Relaxed point defects in Re2Se3S (P-1)

Each is one defect in a periodic cell, named by the atoms that it adds and removes. Nearby atoms may have rearranged, and its site needn't be the most stable one. Unless it was free, the lattice is the bulk crystal's, which may come from another functional.

One Re vacancy (Re15S8Se24, charge +1), loosely relaxed in r2SCAN+rVV10:
47
Lattice="7.0455 -3.5604 5.6109 8.5376 -2.9452 -5.5891 3.2052 9.2589 5.6095" pbc="T T T"
Se 9.726 -2.624 -3.585
Se 5.788 -0.273 -2.006
Re 11.122 -2.345 -1.66
Re 10.312 0.356 -1.363
Se 8.943 -1.524 -0.63
S 8.537 1.947 -0.649
Se 11.507 1.35 0.638
S 10.012 4.365 0.642
Se 13.457 -5.077 0.712
S 5.114 -2.079 0.68
S 11.932 -2.067 0.683
Se 4.831 1.286 0.787
Re 3.382 -0.475 1.405
Re 10.138 -0.535 1.37
Re 8.209 5.89 1.398
Re 9.328 2.21 1.628
Re 11.273 -4.21 1.719
Se 14.717 0.134 2.044
Se 7.869 0.234 1.961
Se 7.289 3.562 2.128
Se 9.246 -2.824 2.25
Se 14.178 3.461 2.168
Se 16.025 -2.991 2.256
Se 11.504 -0.693 3.441
Se 2.71 5.605 3.398
Se 4.677 -0.727 3.507
Se 3.949 2.541 3.538
Se 10.9 2.601 3.534
Se 9.558 5.65 3.477
Re 9.422 0.665 3.811
Re 16.275 0.514 3.941
Re 7.53 7.033 3.975
Re 8.639 3.311 4.209
Re 10.646 -2.999 4.347
Re 15.519 3.253 4.251
Se 7.196 1.456 4.824
Se 14.108 1.403 4.951
S 6.848 4.846 4.956
S 13.729 4.788 5.008
Se 5.379 7.938 4.976
S 8.957 -1.287 5.15
S 9.993 0.385 6.118
Se 9.807 4.087 6.286
Re 8.358 2.214 6.932
Re 7.648 5.022 7.27
Se 13.013 3.102 7.698
Se 9.216 5.399 9.152

One Re vacancy (Re15S8Se24, charge +3), loosely relaxed in r2SCAN+rVV10:
47
Lattice="7.0455 -3.5604 5.6109 8.5376 -2.9452 -5.5891 3.2052 9.2589 5.6095" pbc="T T T"
Se 9.681 -2.666 -3.568
Se 5.773 -0.246 -2.05
Re 11.133 -2.306 -1.674
Re 10.499 0.433 -1.198
Se 8.986 -1.412 -0.666
S 8.575 1.938 -0.73
Se 13.463 -5.065 0.711
S 5.084 -2.059 0.676
S 11.94 -2.073 0.685
S 10.02 4.332 0.68
Se 4.752 1.287 0.763
Se 11.596 1.352 0.808
Re 10.146 -0.55 1.404
Re 3.32 -0.502 1.391
Re 8.208 5.884 1.391
Re 11.261 -4.229 1.692
Re 9.34 2.166 1.663
Se 16.625 -3.059 1.981
Se 7.859 0.23 1.959
Se 9.228 -2.866 2.108
Se 14.709 0.153 2.084
Se 7.303 3.548 2.116
Se 14.144 3.465 2.186
Se 4.667 -0.705 3.483
Se 11.453 -0.743 3.546
Se 4.023 2.562 3.526
Se 2.766 5.73 3.483
Se 9.539 5.663 3.482
Se 10.833 2.487 3.642
Re 9.329 0.514 3.914
Re 16.281 0.552 3.96
Re 7.506 7.042 3.964
Re 8.609 3.301 4.215
Re 15.509 3.277 4.255
Re 10.608 -3.05 4.412
S 8.627 -1.704 4.497
Se 14.093 1.422 4.945
Se 7.162 1.501 4.937
S 13.73 4.821 4.985
S 6.831 4.862 4.959
Se 5.337 7.863 4.974
S 9.914 0.577 6.327
Se 9.8 4.199 6.269
Re 8.402 2.374 7.001
Re 7.632 5.064 7.29
Se 13.007 3.065 7.678
Se 9.208 5.445 9.17

One Re vacancy (Re15S8Se24, charge -1), relaxed in r2SCAN+rVV10:
47
Lattice="7.0455 -3.5604 5.6109 8.5376 -2.9452 -5.5891 3.2052 9.2589 5.6095" pbc="T T T"
Se 9.777 -2.706 -3.552
Se 5.784 -0.286 -2.054
Re 11.195 -2.28 -1.598
Re 10.379 0.427 -1.36
Se 8.97 -1.413 -0.67
S 8.561 1.947 -0.634
Se 13.408 -5.088 0.606
S 5.247 -2.12 0.675
S 11.953 -2.075 0.708
Se 4.541 1.192 0.713
Se 11.534 1.339 0.693
S 10.001 4.354 0.652
Re 10.151 -0.542 1.407
Re 8.195 5.875 1.4
Re 11.262 -4.255 1.676
Re 2.552 2.213 1.702
Re 9.35 2.176 1.684
Se 14.712 0.142 2.042
Se 9.207 -2.893 2.116
Se 7.898 0.216 2.054
Se 14.072 3.365 2.079
Se 7.3 3.529 2.149
Se 16.063 -2.942 2.187
Se 4.531 -0.694 3.285
Se 9.569 5.649 3.446
Se 11.491 -0.765 3.507
Se 2.726 5.715 3.465
Se 10.906 2.55 3.578
Se 4.106 2.617 3.581
Re 16.25 0.557 3.941
Re 9.451 0.59 3.953
Re 7.55 7.016 4.014
Re 15.413 3.276 4.134
Re 10.564 -3.135 4.168
Re 8.655 3.309 4.23
Se 7.265 1.429 4.938
S 8.781 -1.596 4.974
Se 14.084 1.402 4.96
S 6.854 4.846 4.953
S 13.671 4.809 4.96
Se 5.421 7.94 5.095
S 10.232 0.819 6.267
Se 9.822 4.193 6.282
Re 8.423 2.337 6.99
Re 7.637 5.057 7.255
Se 13.005 3.073 7.735
Se 9.157 5.471 9.161

One Re vacancy (Re15S8Se24, charge -3, atomic moments summing to 1.7 μB), loosely relaxed in r2SCAN+rVV10:
47
Lattice="7.0455 -3.5604 5.6109 8.5376 -2.9452 -5.5891 3.2052 9.2589 5.6095" pbc="T T T"
Se 9.759 -2.713 -3.525
Se 5.8 -0.304 -2.045
Re 11.186 -2.259 -1.577
Re 10.373 0.431 -1.35
Se 8.968 -1.425 -0.667
S 8.555 1.947 -0.631
Se 13.414 -5.079 0.601
S 10.008 4.347 0.644
S 5.197 -2.121 0.663
S 11.958 -2.061 0.722
Se 4.556 1.155 0.74
Se 11.541 1.343 0.701
Re 10.147 -0.534 1.414
Re 8.21 5.87 1.381
Re 11.273 -4.25 1.679
Re 2.552 2.244 1.726
Re 9.349 2.175 1.686
Se 14.709 0.139 2.036
Se 9.218 -2.882 2.125
Se 7.896 0.212 2.061
Se 14.067 3.378 2.082
Se 7.296 3.525 2.141
Se 16.054 -2.958 2.193
Se 4.54 -0.668 3.296
Se 9.565 5.635 3.445
Se 11.496 -0.767 3.514
Se 2.725 5.714 3.464
Se 10.902 2.55 3.583
Se 4.108 2.629 3.595
Re 16.247 0.554 3.935
Re 9.453 0.588 3.957
Re 7.546 7.007 3.994
Re 15.414 3.28 4.132
Re 10.592 -3.118 4.167
Re 8.647 3.3 4.223
Se 7.265 1.416 4.945
Se 14.081 1.408 4.95
S 6.852 4.838 4.944
S 8.805 -1.59 4.99
S 13.682 4.82 4.964
Se 5.374 7.93 5.003
S 10.245 0.825 6.268
Se 9.816 4.19 6.278
Re 8.425 2.328 6.993
Re 7.634 5.047 7.247
Se 13.02 3.073 7.711
Se 9.154 5.475 9.151

One Re vacancy (Re15S8Se24, charge -7), loosely relaxed in r2SCAN+rVV10:
47
Lattice="7.0455 -3.5604 5.6109 8.5376 -2.9452 -5.5891 3.2052 9.2589 5.6095" pbc="T T T"
Se 9.312 -2.629 -3.723
Re 11.511 -3.013 -2.671
Se 5.809 -0.27 -1.939
Re 10.239 0.493 -1.377
S 10.7 -4.352 -0.714
Se 9.083 -1.522 -0.74
S 8.468 1.995 -0.619
S 5.326 -2.081 0.615
Se 11.52 1.359 0.619
S 10.001 4.316 0.631
Se 13.525 -5.088 0.691
S 12.121 -1.998 0.877
Se 4.29 0.869 0.915
Re 10.15 -0.537 1.359
Re 8.239 5.865 1.367
Re 11.387 -4.15 1.686
Re 9.329 2.192 1.677
Re 2.324 2.265 1.725
Se 7.891 0.213 1.985
Se 14.68 0.307 2.017
Se 9.269 -2.874 2.061
Se 7.272 3.545 2.136
Se 15.885 -2.857 2.18
Se 14.287 3.756 2.164
Se 9.599 5.634 3.431
Se 2.694 5.672 3.402
Se 11.445 -0.771 3.517
Se 5.152 -0.868 3.589
Se 10.895 2.52 3.58
Se 3.776 2.187 3.689
Re 16.257 0.55 3.921
Re 9.397 0.577 3.94
Re 7.565 7.018 3.957
Re 10.558 -3.104 4.158
Re 8.65 3.326 4.205
Re 15.588 3.235 4.264
S 8.728 -1.592 4.927
Se 14.075 1.447 4.921
Se 7.207 1.475 4.896
Se 5.339 7.822 4.892
S 6.882 4.884 4.955
S 10.16 0.793 6.281
Se 9.838 4.179 6.267
Re 8.367 2.36 6.956
Re 7.719 5.134 7.252
Se 13.076 3.156 7.629
Se 9.269 5.385 9.182

One Re vacancy (Re15S8Se24, charge +2, atomic moments summing to 0.9 μB), loosely relaxed in r2SCAN+rVV10:
47
Lattice="7.0455 -3.5604 5.6109 8.5376 -2.9452 -5.5891 3.2052 9.2589 5.6095" pbc="T T T"
Se 9.683 -2.681 -3.553
Se 5.761 -0.242 -2.024
Re 11.15 -2.303 -1.671
Re 10.451 0.421 -1.285
Se 8.983 -1.425 -0.673
S 8.592 1.937 -0.697
Se 13.462 -5.06 0.716
S 5.083 -2.059 0.677
S 11.936 -2.071 0.686
S 10.019 4.341 0.682
Se 4.708 1.311 0.787
Se 11.568 1.324 0.762
Re 10.139 -0.55 1.407
Re 3.315 -0.509 1.394
Re 8.207 5.89 1.393
Re 11.262 -4.229 1.704
Re 9.343 2.174 1.672
Se 7.86 0.243 1.952
Se 9.229 -2.87 2.13
Se 14.716 0.144 2.09
Se 7.304 3.551 2.123
Se 14.145 3.454 2.193
Se 11.442 -0.752 3.533
Se 4.669 -0.717 3.479
Se 4.065 2.539 3.541
Se 2.759 5.715 3.469
Se 9.538 5.67 3.484
Se 10.85 2.5 3.634
Re 9.338 0.535 3.908
Re 16.284 0.55 3.962
Re 7.501 7.042 3.97
Re 8.619 3.308 4.215
Re 15.511 3.274 4.264
Re 10.582 -3.048 4.403
S 8.608 -1.665 4.556
Se 7.173 1.502 4.924
Se 14.101 1.412 4.954
S 13.728 4.817 4.997
S 6.834 4.858 4.963
Se 5.329 7.857 4.981
S 9.951 0.616 6.298
Se 9.804 4.205 6.267
Re 8.409 2.374 6.985
Re 7.636 5.06 7.289
Se 8.113 -0.129 7.526
Se 13.007 3.065 7.682
Se 9.209 5.443 9.168

One Re vacancy (Re15S8Se24, charge -2, atomic moments summing to 0.9 μB), relaxed in r2SCAN+rVV10:
47
Lattice="7.0455 -3.5604 5.6109 8.5376 -2.9452 -5.5891 3.2052 9.2589 5.6095" pbc="T T T"
Se 9.759 -2.714 -3.505
Se 5.805 -0.301 -2.047
Re 11.19 -2.275 -1.59
Re 10.379 0.429 -1.362
Se 8.98 -1.418 -0.656
S 8.561 1.947 -0.636
Se 13.416 -5.081 0.605
S 10.008 4.35 0.646
S 5.225 -2.112 0.669
S 11.955 -2.063 0.714
Se 4.539 1.132 0.729
Se 11.537 1.343 0.694
Re 10.148 -0.53 1.41
Re 8.208 5.873 1.387
Re 11.276 -4.248 1.68
Re 2.557 2.22 1.706
Re 9.35 2.178 1.684
Se 14.706 0.148 2.039
Se 9.22 -2.885 2.128
Se 7.897 0.217 2.057
Se 14.06 3.397 2.087
Se 7.298 3.529 2.144
Se 16.056 -2.957 2.186
Se 4.537 -0.69 3.307
Se 9.566 5.642 3.449
Se 11.492 -0.766 3.503
Se 2.724 5.714 3.458
Se 4.109 2.619 3.582
Se 10.901 2.552 3.584
Re 16.249 0.557 3.936
Re 9.451 0.59 3.954
Re 7.545 7.016 3.999
Re 15.411 3.278 4.14
Re 10.598 -3.12 4.174
Re 8.647 3.307 4.229
Se 7.262 1.422 4.94
S 6.847 4.847 4.948
S 8.801 -1.597 4.98
Se 14.083 1.4 4.955
S 13.676 4.813 4.971
Se 5.388 7.919 5.008
S 10.236 0.822 6.268
Se 9.807 4.196 6.282
Re 8.417 2.333 6.989
Re 7.626 5.062 7.254
Se 13.02 3.075 7.714
Se 9.151 5.475 9.156

One Re vacancy (Re15S8Se24, charge -4, atomic moments summing to 0.9 μB), loosely relaxed in r2SCAN+rVV10:
47
Lattice="7.0455 -3.5604 5.6109 8.5376 -2.9452 -5.5891 3.2052 9.2589 5.6095" pbc="T T T"
Se 9.738 -2.714 -3.474
Se 5.821 -0.318 -2.029
Re 11.185 -2.249 -1.551
Re 10.38 0.436 -1.363
Se 8.976 -1.422 -0.665
S 8.557 1.948 -0.638
Se 13.421 -5.068 0.6
S 5.181 -2.11 0.646
S 10.012 4.34 0.635
S 11.962 -2.048 0.739
Se 11.54 1.346 0.697
Se 4.528 1.084 0.765
Re 10.14 -0.523 1.419
Re 8.223 5.868 1.363
Re 11.287 -4.24 1.689
Re 2.556 2.238 1.733
Re 9.346 2.176 1.684
Se 14.704 0.153 2.028
Se 9.234 -2.874 2.148
Se 7.889 0.213 2.062
Se 14.07 3.429 2.079
Se 7.29 3.524 2.132
Se 16.054 -2.963 2.188
Se 4.569 -0.66 3.324
Se 9.571 5.624 3.435
Se 11.486 -0.78 3.513
Se 2.723 5.718 3.454
Se 10.895 2.542 3.586
Se 4.117 2.628 3.597
Re 16.245 0.556 3.927
Re 9.445 0.582 3.961
Re 7.549 7 3.982
Re 15.413 3.286 4.139
Re 10.621 -3.117 4.19
Re 8.639 3.296 4.218
Se 7.256 1.411 4.947
Se 14.079 1.41 4.942
S 6.849 4.838 4.937
Se 5.343 7.892 4.922
S 8.813 -1.602 5.001
S 13.689 4.827 4.98
S 10.241 0.823 6.273
Se 9.807 4.196 6.268
Re 8.419 2.332 6.988
Re 7.629 5.059 7.239
Se 13.035 3.076 7.694
Se 9.148 5.481 9.145

One Re vacancy (Re15S8Se24, charge -6, atomic moments summing to 0.9 μB), loosely relaxed in r2SCAN+rVV10:
47
Lattice="7.0455 -3.5604 5.6109 8.5376 -2.9452 -5.5891 3.2052 9.2589 5.6095" pbc="T T T"
Se 9.376 -2.658 -3.738
Re 11.525 -3.028 -2.656
Se 5.802 -0.269 -1.941
Re 10.228 0.492 -1.384
S 10.697 -4.351 -0.711
Se 9.039 -1.479 -0.711
S 8.463 1.998 -0.623
S 5.321 -2.078 0.615
Se 11.514 1.345 0.62
S 10.01 4.316 0.629
Se 13.524 -5.08 0.691
S 12.102 -1.996 0.88
Se 4.277 0.867 0.911
Re 10.142 -0.533 1.369
Re 8.247 5.869 1.362
Re 11.381 -4.15 1.684
Re 9.334 2.186 1.673
Re 2.312 2.263 1.737
Se 7.883 0.221 1.997
Se 14.687 0.307 2.014
Se 9.263 -2.88 2.066
Se 7.282 3.55 2.137
Se 15.883 -2.846 2.174
Se 14.281 3.732 2.173
Se 9.605 5.639 3.431
Se 2.692 5.67 3.398
Se 11.438 -0.774 3.519
Se 5.162 -0.879 3.57
Se 10.898 2.525 3.574
Se 3.769 2.178 3.697
Re 16.257 0.549 3.92
Re 9.399 0.589 3.939
Re 7.564 7.019 3.955
Re 10.554 -3.104 4.159
Re 8.653 3.325 4.208
Re 15.588 3.237 4.263
S 8.728 -1.581 4.926
Se 14.087 1.446 4.925
Se 7.21 1.48 4.896
Se 5.342 7.812 4.879
S 6.887 4.885 4.955
S 10.165 0.792 6.281
Se 9.837 4.18 6.26
Re 8.372 2.364 6.953
Re 7.723 5.136 7.251
Se 13.082 3.151 7.623
Se 9.269 5.382 9.184

One Se vacancy (Re16S8Se23, charge +2), relaxed in r2SCAN+rVV10:
47
Lattice="7.0455 -3.5604 5.6109 8.5376 -2.9452 -5.5891 3.2052 9.2589 5.6095" pbc="T T T"
Se 9.557 -2.56 -3.515
Se 5.768 -0.336 -2.024
Re 11.143 -2.241 -1.638
Re 10.428 0.504 -1.149
S 8.509 1.898 -0.857
Se 8.986 -1.398 -0.638
S 10.029 4.291 0.62
Se 13.428 -5.112 0.681
S 11.937 -2.106 0.687
S 5.052 -2.03 0.669
Se 4.685 1.345 0.727
Se 11.685 1.239 0.796
Re 10.158 -0.6 1.442
Re 3.244 -0.492 1.402
Re 8.202 5.828 1.373
Re 9.407 2.077 1.535
Re 2.548 2.246 1.638
Re 11.255 -4.266 1.692
Se 14.765 0.069 2.029
Se 7.894 0.18 2.029
Se 7.356 3.47 2.098
Se 9.229 -2.902 2.187
Se 14.096 3.477 2.168
Se 11.495 -0.79 3.528
Se 4.601 -0.706 3.47
Se 10.881 2.556 3.508
Se 9.548 5.624 3.458
Se 2.758 5.707 3.509
Se 4.074 2.647 3.568
Re 9.435 0.59 3.918
Re 16.279 0.555 3.919
Re 7.497 6.98 3.952
Re 8.644 3.27 4.187
Re 15.454 3.259 4.238
Re 10.581 -3.116 4.277
Se 14.083 1.373 4.931
S 6.85 4.808 4.946
Se 5.312 7.852 4.946
S 8.785 -1.529 5.001
Se 7.3 1.403 5.027
S 13.664 4.81 4.977
Se 9.772 4.231 6.246
S 10.154 0.805 6.256
Re 8.527 2.374 7.037
Re 7.595 5.064 7.272
Se 13.001 3.035 7.657
Se 9.168 5.482 9.148

One Se vacancy (Re16S8Se23, charge +4), loosely relaxed in r2SCAN+rVV10:
47
Lattice="7.0455 -3.5604 5.6109 8.5376 -2.9452 -5.5891 3.2052 9.2589 5.6095" pbc="T T T"
Se 9.572 -2.782 -3.523
Se 5.708 -0.146 -1.894
Re 11.111 -2.297 -1.66
Re 10.459 0.354 -1.347
S 8.619 1.913 -0.679
Se 8.965 -1.449 -0.633
Se 13.479 -5.088 0.695
S 11.948 -2.1 0.673
S 5.122 -2.021 0.684
Se 11.598 1.285 0.696
S 10.006 4.332 0.658
Re 3.287 -0.546 1.328
Re 10.171 -0.575 1.413
Re 8.186 5.881 1.366
Re 2.505 2.078 1.517
Re 9.376 2.158 1.644
Re 11.32 -4.275 1.716
Se 7.898 0.206 2.021
Se 14.728 0.122 2.057
Se 7.323 3.519 2.127
Se 16.131 -3.011 2.184
Se 9.272 -2.894 2.199
Se 14.119 3.45 2.159
Se 4.107 2.539 3.328
Se 4.626 -0.694 3.411
Se 2.75 5.65 3.454
Se 9.501 5.709 3.467
Se 11.469 -0.744 3.59
Se 10.904 2.598 3.552
Re 9.427 0.639 3.916
Re 16.292 0.531 3.954
Re 7.443 7.12 4.023
Re 8.658 3.346 4.236
Re 15.467 3.272 4.24
Re 10.514 -3.011 4.395
S 8.718 -1.507 4.919
Se 14.097 1.371 4.934
Se 7.244 1.483 4.918
Se 5.214 7.914 4.914
S 13.703 4.807 5.008
S 6.835 4.895 4.975
S 10.241 0.734 6.23
Se 9.831 4.174 6.315
Re 8.428 2.307 6.991
Re 7.619 5.052 7.299
Se 13.01 3.041 7.676
Se 9.184 5.457 9.178

One Se vacancy (Re16S8Se23, charge +1, atomic moments summing to 0.8 μB), relaxed in r2SCAN+rVV10:
47
Lattice="7.0455 -3.5604 5.6109 8.5376 -2.9452 -5.5891 3.2052 9.2589 5.6095" pbc="T T T"
Se 9.572 -2.585 -3.542
Se 5.761 -0.326 -2.03
Re 11.144 -2.281 -1.658
Re 10.41 0.441 -1.372
Se 8.975 -1.402 -0.689
S 8.584 1.903 -0.748
Se 13.423 -5.099 0.684
S 11.917 -2.086 0.667
S 5.065 -2.042 0.662
Se 4.696 1.336 0.698
Se 11.557 1.288 0.686
S 10.012 4.321 0.662
Re 10.133 -0.558 1.41
Re 3.266 -0.503 1.395
Re 8.193 5.847 1.388
Re 9.359 2.144 1.646
Re 2.562 2.234 1.644
Re 11.247 -4.251 1.686
Se 14.777 0.061 2.063
Se 7.88 0.209 2.054
Se 7.31 3.498 2.135
Se 9.222 -2.88 2.167
Se 14.11 3.465 2.172
Se 11.482 -0.784 3.486
Se 4.624 -0.724 3.464
Se 10.893 2.547 3.547
Se 9.538 5.627 3.47
Se 2.781 5.702 3.492
Se 4.112 2.584 3.563
Re 9.442 0.59 3.936
Re 16.296 0.545 3.951
Re 7.492 6.986 3.95
Re 15.463 3.25 4.243
Re 8.638 3.278 4.219
Re 10.571 -3.109 4.261
Se 14.096 1.361 4.947
Se 5.315 7.853 4.949
S 8.773 -1.533 5.001
S 6.842 4.807 4.962
S 13.667 4.797 4.971
Se 7.309 1.387 5.051
S 10.213 0.804 6.271
Se 9.786 4.223 6.263
Re 8.534 2.363 7.049
Re 7.607 5.051 7.285
Se 12.99 3.054 7.657
Se 9.179 5.472 9.16

One Se vacancy (Re16S8Se23, charge +3, atomic moments summing to 1 μB), relaxed in r2SCAN+rVV10:
47
Lattice="7.0455 -3.5604 5.6109 8.5376 -2.9452 -5.5891 3.2052 9.2589 5.6095" pbc="T T T"
Se 9.563 -2.755 -3.527
Se 5.721 -0.201 -1.92
Re 11.111 -2.276 -1.655
Re 10.438 0.379 -1.345
S 8.602 1.926 -0.668
Se 8.965 -1.439 -0.625
Se 13.464 -5.093 0.694
S 11.955 -2.089 0.674
S 5.062 -2 0.657
Se 11.592 1.29 0.7
S 10.016 4.334 0.658
Re 10.178 -0.575 1.423
Re 3.275 -0.504 1.355
Re 8.2 5.87 1.381
Re 2.483 2.138 1.561
Re 11.297 -4.258 1.703
Re 9.378 2.157 1.653
Se 7.905 0.208 2.025
Se 14.722 0.135 2.06
Se 7.325 3.516 2.13
Se 16.098 -2.987 2.193
Se 9.253 -2.892 2.19
Se 14.124 3.464 2.154
Se 4.623 -0.681 3.405
Se 4.101 2.557 3.366
Se 2.743 5.666 3.455
Se 9.532 5.676 3.474
Se 11.481 -0.771 3.593
Se 10.912 2.569 3.562
Re 9.436 0.618 3.926
Re 16.287 0.54 3.955
Re 7.481 7.051 3.968
Re 8.661 3.321 4.229
Re 15.466 3.277 4.232
Re 10.526 -3.053 4.348
S 8.764 -1.529 4.939
Se 14.099 1.389 4.942
Se 7.251 1.46 4.924
Se 5.275 7.859 4.926
S 13.697 4.818 4.998
S 6.851 4.855 4.962
S 10.24 0.748 6.242
Se 9.814 4.186 6.303
Re 8.421 2.313 6.993
Re 7.615 5.058 7.291
Se 13.005 3.058 7.654
Se 9.181 5.46 9.168

One S vacancy (Re16S7Se24, charge -1, atomic moments summing to 0.9 μB), relaxed in r2SCAN+rVV10:
47
Lattice="7.0455 -3.5604 5.6109 8.5376 -2.9452 -5.5891 3.2052 9.2589 5.6095" pbc="T T T"
Se 9.587 -2.744 -3.501
Se 5.769 -0.273 -2.01
Re 11.157 -2.34 -1.618
Re 10.353 0.395 -1.38
S 8.58 1.931 -0.654
Se 8.976 -1.468 -0.631
S 5.121 -2.036 0.65
S 10.03 4.325 0.649
Se 13.457 -5.085 0.687
S 11.942 -2.064 0.702
Se 11.516 1.322 0.665
Se 4.656 1.408 0.709
Re 3.299 -0.527 1.392
Re 10.13 -0.535 1.411
Re 8.227 5.866 1.385
Re 11.276 -4.234 1.696
Re 2.49 2.145 1.738
Re 9.354 2.175 1.678
Se 16.099 -2.944 2.101
Se 7.891 0.227 2.066
Se 14.722 0.157 2.058
Se 7.3 3.537 2.121
Se 9.233 -2.871 2.178
Se 14.146 3.456 2.171
Se 2.745 5.613 3.297
Se 4.663 -0.736 3.465
Se 9.563 5.638 3.467
Se 11.422 -0.701 3.558
Se 10.882 2.529 3.627
Se 4.066 2.588 3.568
Re 16.297 0.515 3.93
Re 7.529 7.011 3.949
Re 9.343 0.655 3.997
Re 15.51 3.245 4.244
Re 8.626 3.32 4.2
Re 10.565 -3.079 4.268
Se 14.13 1.374 4.946
Se 7.172 1.463 4.897
S 8.786 -1.509 5.025
S 13.703 4.761 4.993
S 6.84 4.85 4.951
Se 5.345 7.85 4.951
Se 9.808 4.16 6.258
Re 8.355 2.323 6.868
Re 7.648 5.053 7.268
Se 13.024 3.067 7.663
Se 9.217 5.415 9.154

One interstitial Re atom (Re17S8Se24, charge +1), relaxed in r2SCAN+rVV10:
49
Lattice="7.0455 -3.5604 5.6109 8.5376 -2.9452 -5.5891 3.2052 9.2589 5.6095" pbc="T T T"
Se 9.443 -2.756 -3.676
Se 5.76 -0.257 -2.021
Re 11.109 -2.392 -1.669
Re 10.307 0.364 -1.378
Se 8.604 -1.292 -0.631
S 8.563 1.946 -0.63
S 11.871 -2.081 0.631
Se 13.458 -5.064 0.675
S 5.106 -2.001 0.66
Se 11.511 1.266 0.66
Se 4.647 1.372 0.688
S 10.043 4.33 0.662
Re 10.078 -0.563 1.386
Re 3.271 -0.518 1.381
Re 8.238 5.871 1.369
Re 11.266 -4.238 1.707
Re 2.463 2.188 1.697
Re 9.368 2.173 1.683
Se 14.779 0.175 2.043
Se 9.206 -2.893 2.147
Se 16.035 -2.902 2.148
Se 7.878 0.25 2.111
Se 14.171 3.449 2.162
Se 7.334 3.543 2.162
Se 11.47 -0.791 3.447
Se 4.66 -0.698 3.441
Se 10.967 2.575 3.542
Se 2.752 5.634 3.48
Se 9.537 5.677 3.467
Se 4.042 2.553 3.574
Re 16.319 0.539 3.948
Re 9.475 0.603 3.962
Re 7.522 7.024 3.961
Re 11.891 5.669 4.14
Re 10.545 -3.099 4.238
Re 15.547 3.236 4.229
Re 8.698 3.309 4.228
Se 14.141 1.376 4.939
Se 5.332 7.821 4.936
S 8.752 -1.566 4.963
Se 7.308 1.475 4.957
S 6.893 4.838 4.966
S 13.813 4.773 5.011
Se 9.899 4.258 6.243
S 10.247 0.778 6.285
Re 8.495 2.354 7.003
Re 7.697 5.079 7.269
Se 13.029 3.046 7.666
Se 9.261 5.433 9.168

One interstitial Re atom (Re17S8Se24, charge +3), loosely relaxed in r2SCAN+rVV10:
49
Lattice="7.0455 -3.5604 5.6109 8.5376 -2.9452 -5.5891 3.2052 9.2589 5.6095" pbc="T T T"
Se 9.443 -2.817 -3.585
Se 5.769 -0.282 -1.976
Re 11.116 -2.362 -1.654
Re 10.25 0.4 -1.361
Se 8.829 -1.448 -0.617
S 8.554 1.969 -0.622
Se 13.461 -5.071 0.705
S 11.891 -2.098 0.67
S 5.109 -1.997 0.678
Se 11.493 1.26 0.687
Se 4.637 1.376 0.728
S 10.036 4.334 0.675
Re 10.078 -0.58 1.423
Re 3.254 -0.519 1.397
Re 8.228 5.863 1.379
Re 11.273 -4.25 1.743
Re 2.424 2.181 1.71
Re 9.356 2.168 1.698
Se 7.859 0.247 2.112
Se 14.771 0.184 2.055
Se 9.209 -2.91 2.199
Se 15.999 -2.9 2.152
Se 14.178 3.448 2.165
Se 7.315 3.534 2.169
Se 4.655 -0.703 3.449
Se 11.479 -0.777 3.479
Se 9.477 5.641 3.481
Se 2.744 5.656 3.504
Se 3.964 2.607 3.587
Se 10.956 2.57 3.557
Re 9.453 0.595 3.978
Re 16.308 0.559 3.961
Re 7.498 7.022 3.994
Re 8.676 3.297 4.242
Re 15.549 3.257 4.245
Re 11.796 5.569 4.203
Re 10.554 -3.095 4.268
Se 14.127 1.391 4.942
Se 5.314 7.831 4.948
S 8.736 -1.571 4.983
Se 7.284 1.473 4.976
S 6.866 4.831 4.988
S 13.773 4.766 5.029
Se 9.899 4.255 6.25
S 10.225 0.764 6.301
Re 8.485 2.355 7.019
Re 7.697 5.082 7.283
Se 13.02 3.041 7.683
Se 9.259 5.443 9.189

One interstitial Re atom (Re17S8Se24, charge +5), loosely relaxed in r2SCAN+rVV10:
49
Lattice="7.0455 -3.5604 5.6109 8.5376 -2.9452 -5.5891 3.2052 9.2589 5.6095" pbc="T T T"
Se 8.931 -2.461 -3.868
Re 10.533 -3.619 -2.781
Se 5.83 -0.291 -2.017
Re 10.373 0.475 -1.351
Re 11.245 -1.993 -1.074
Se 8.903 -1.401 -0.692
S 8.562 1.957 -0.626
Se 13.381 -5.047 0.622
S 5.439 -2.189 0.65
Se 4.712 1.342 0.65
Se 11.558 1.362 0.689
S 10.008 4.325 0.672
Re 3.663 -0.782 0.933
S 12.177 -2.055 0.997
Re 10.165 -0.57 1.267
Re 8.217 5.865 1.402
Re 11.297 -4.228 1.746
Re 2.449 2.066 1.707
Re 9.372 2.143 1.693
Se 9.23 -2.873 2.105
Se 14.737 0.126 2.066
Se 7.939 0.168 2.078
Se 14.058 3.266 2.122
Se 16.078 -2.933 2.18
Se 7.327 3.497 2.165
Se 4.509 -0.668 3.409
Se 11.48 -0.733 3.504
Se 4.083 2.69 3.543
Se 9.54 5.618 3.458
Se 2.746 5.714 3.47
Se 10.912 2.536 3.602
Re 16.283 0.546 3.962
Re 9.456 0.584 3.973
Re 7.528 7.061 4.048
Re 10.599 -3.06 4.173
Re 15.435 3.22 4.237
Re 8.669 3.296 4.258
Se 5.263 7.885 4.828
Se 7.26 1.431 4.947
S 8.802 -1.592 4.973
Se 14.109 1.332 4.984
S 13.542 4.655 4.996
S 6.865 4.856 4.977
S 10.197 0.714 6.315
Se 9.886 4.137 6.312
Re 8.436 2.321 7.001
Re 7.692 5.021 7.277
Se 13.044 3.042 7.702
Se 9.187 5.473 9.207
